Relaxed surfaces of RhTi3Se6 (P-31m)

Miller indices refer to the conventional cell with roughly a = 6.2 Å, c = 6.0 Å. A slab's termination, or an adsorbate's site, needn't be the most stable one. Unless it was free, the lattice is the bulk crystal's, which may come from another functional.

A (0001) slab (4 Rh, 24 Se and 12 Ti atoms), relaxed in RPBE:
40
Lattice="6.2217 0 0 0 10.7764 0 0 0 27.045" pbc="T T F"
Rh 6.206 0 7.947
Se 3.938 0 8.816
Se 1.097 1.991 8.786
Se 1.097 8.785 8.786
Se 4.158 3.633 8.912
Se 1.074 5.388 8.907
Se 4.158 7.143 8.912
Ti 6.205 0 10.363
Ti 3.101 1.837 10.432
Ti 0.006 3.624 10.445
Ti 0.006 7.152 10.445
Ti 3.101 8.939 10.432
Ti 3.136 5.388 10.485
Se 2.043 0 11.934
Se 5.189 1.783 11.952
Se 2.056 3.572 12.03
Se 2.056 7.205 12.03
Se 5.189 8.993 11.952
Se 5.224 5.388 12.055
Rh 3.104 5.388 13.482
Rh 0.007 0 13.563
Se 4.109 0 14.99
Se 1.055 1.816 15.015
Se 1.055 8.96 15.015
Se 4.143 3.605 15.093
Se 1.068 5.388 15.111
Se 4.143 7.171 15.093
Ti 6.197 0 16.56
Ti 3.105 1.764 16.6
Ti 0.01 3.551 16.613
Ti 0.01 7.225 16.613
Ti 3.105 9.012 16.6
Ti 3.128 5.388 16.682
Se 2.037 0 18.138
Se 5.174 1.755 18.133
Se 5.174 9.022 18.133
Se 5.395 5.388 18.229
Se 2.014 3.397 18.259
Se 2.014 7.379 18.259
Rh 3.127 5.388 19.098

A (0001) slab with H added as an adsorbate (1 H, 4 Rh, 24 Se and 12 Ti atoms), relaxed in RPBE with the first 27 atoms held:
41
Lattice="6.2217 0 0 0 10.7764 0 0 0 27.045" pbc="T T F"
Rh 6.206 0 6.697
Se 1.097 1.991 7.536
Se 1.097 8.785 7.536
Se 3.938 0 7.566
Se 4.158 3.633 7.662
Se 1.074 5.388 7.657
Se 4.158 7.143 7.662
Ti 6.205 0 9.113
Ti 3.101 1.837 9.182
Ti 0.006 3.624 9.195
Ti 3.136 5.388 9.235
Ti 0.006 7.152 9.195
Ti 3.101 8.939 9.182
Se 2.043 0 10.684
Se 5.189 1.783 10.702
Se 5.189 8.993 10.702
Se 2.056 3.572 10.78
Se 5.224 5.388 10.805
Se 2.056 7.205 10.78
Rh 3.104 5.388 12.232
Rh 0.007 0 12.313
Se 4.109 0 13.74
Se 1.055 1.816 13.765
Se 4.143 3.605 13.843
Se 4.143 7.171 13.843
Se 1.055 8.96 13.765
Se 1.068 5.388 13.861
Ti 6.199 0.012 15.319
Ti 6.209 7.236 15.348
Ti 3.107 1.775 15.359
Ti 6.218 3.563 15.353
Ti 3.131 5.389 15.45
Ti 3.116 9.031 15.354
Se 5.176 1.772 16.896
Se 5.183 9.02 16.891
Se 2.05 10.761 16.893
Se 2.019 3.427 16.985
Se 5.366 5.407 16.971
Se 2.062 7.274 16.973
Rh 3.203 5.256 18.048
H 3.909 4.065 18.795
